Relaxed structures: R-3m Ge4As2Te7(0001) on P4mm BaTiO3(110)

6 cells of Ge4As2Te7(0001) on 4 of BaTiO3(110), with [1-210] along [001]; the film is strained by +4.5% and −2.5% in the plane and −0.1% along its normal. The learned potential PET-MAD placed the film on the substrate, for up to three pairs of terminations. DFT then relaxed up to 6 Å on each side of the interface, with the rest of the substrate held and the rest of the film rigid, and the same atoms of each slab alone.

The strained slab of R-3m Ge4As2Te7(0001) alone (12 As, 24 Ge and 42 Te atoms), relaxed in r2SCAN+rVV10:
78
Lattice="4.0379 0 0 0 22.4926 0 0 0 34.56" pbc="T T F"
Te 0.945 1.724 6.93
Te 2.963 5.473 6.927
Te 0.944 9.222 6.927
Te 2.962 12.97 6.927
Te 0.945 16.719 6.926
Te 2.963 20.467 6.929
As 2.961 2.705 8.476
As 0.941 6.454 8.473
As 2.96 10.203 8.474
As 0.941 13.95 8.474
As 2.961 17.7 8.473
As 0.942 21.448 8.475
Te 2.963 0.613 10.345
Te 0.944 4.362 10.345
Te 2.963 8.111 10.344
Te 0.944 11.859 10.345
Te 2.963 15.608 10.344
Te 0.944 19.357 10.345
Ge 0.939 1.738 12.028
Ge 2.958 5.487 12.028
Ge 0.939 9.236 12.028
Ge 2.958 12.985 12.028
Ge 0.939 16.733 12.028
Ge 2.958 20.482 12.028
Te 2.964 3.228 13.845
Te 0.945 6.977 13.845
Te 2.964 10.726 13.845
Te 0.945 14.475 13.845
Te 2.964 18.223 13.845
Te 0.945 21.972 13.845
Ge 2.957 0.494 15.537
Ge 0.938 4.242 15.537
Ge 2.957 7.991 15.537
Ge 0.938 11.74 15.537
Ge 2.957 15.489 15.537
Ge 0.938 19.238 15.537
Te 0.945 2.003 17.326
Te 2.964 5.752 17.326
Te 0.945 9.501 17.326
Te 2.964 13.249 17.326
Te 0.945 16.998 17.326
Te 2.964 20.747 17.326
Ge 2.956 2.99 19.067
Ge 0.937 6.738 19.067
Ge 2.956 10.487 19.067
Ge 0.937 14.236 19.067
Ge 2.956 17.985 19.067
Ge 0.937 21.733 19.067
Te 2.962 0.763 20.789
Te 0.944 4.512 20.789
Te 2.962 8.261 20.789
Te 0.944 12.01 20.789
Te 2.962 15.758 20.789
Te 0.944 19.507 20.789
Ge 0.94 1.731 22.58
Ge 2.959 5.48 22.58
Ge 0.94 9.229 22.58
Ge 2.959 12.978 22.58
Ge 0.94 16.727 22.58
Ge 2.959 20.475 22.58
Te 2.96 3.285 24.261
Te 0.941 7.034 24.261
Te 2.96 10.783 24.261
Te 0.941 14.531 24.261
Te 2.96 18.28 24.261
Te 0.941 22.029 24.261
As 2.947 0.611 26.085
As 0.928 4.36 26.085
As 2.947 8.109 26.085
As 0.928 11.857 26.085
As 2.947 15.606 26.085
As 0.928 19.355 26.085
Te 0.938 2.112 27.605
Te 2.957 5.861 27.605
Te 0.938 9.61 27.605
Te 2.957 13.358 27.605
Te 0.938 17.107 27.605
Te 2.957 20.856 27.605
